Relaxed surfaces of CoPd2 (I4/mmm)

Miller indices refer to the conventional cell with roughly a = 2.7 Å, c = 11.3 Å. A slab's termination, or an adsorbate's site, needn't be the most stable one. Unless it was free, the lattice is the bulk crystal's, which may come from another functional.

A (001) slab (2 Co and 4 Pd atoms, net moment 5.5 μB), relaxed in r2SCAN:
6
Lattice="2.7047 0 0 0 2.7047 0 0 0 23.5004" pbc="T T F"
Pd 0 0 7.142
Co 1.352 1.352 8.893
Pd 0 0 10.71
Pd 1.352 1.352 12.79
Co 0 0 14.607
Pd 1.352 1.352 16.359

A (001) slab with O added as an adsorbate (10 Co, 1 O and 20 Pd atoms, net moment 27.5 μB), relaxed in r2SCAN with the first 15 atoms held:
31
Lattice="2.7047 5.4095 0 -5.4095 2.7047 0 0 0 23.5004" pbc="T T F"
Pd 0 0 5.892
Pd -2.705 2.705 5.892
Pd 0 2.705 5.892
Pd -2.705 5.409 5.892
Pd 0 5.409 5.892
Co -1.352 1.352 7.643
Co -4.057 4.057 7.643
Co -1.352 4.057 7.643
Co 1.352 4.057 7.643
Co -1.352 6.762 7.643
Pd 0 0 9.46
Pd -2.705 2.705 9.46
Pd 0 2.705 9.46
Pd -2.705 5.409 9.46
Pd 0 5.409 9.46
Pd -1.352 1.349 11.538
Pd -4.057 4.061 11.538
Pd -1.349 4.057 11.538
Pd 1.352 4.057 11.537
Pd -1.356 6.762 11.538
Co -0.026 0.017 13.345
Co -2.705 2.705 13.296
Co 0.026 2.687 13.345
Co -2.687 5.435 13.345
Co -0.017 5.384 13.345
Pd -1.353 1.363 15.124
Pd -4.057 4.046 15.124
Pd -1.363 4.057 15.124
Pd 1.352 4.057 15.081
Pd -1.342 6.762 15.124
O -2.705 2.705 16.12
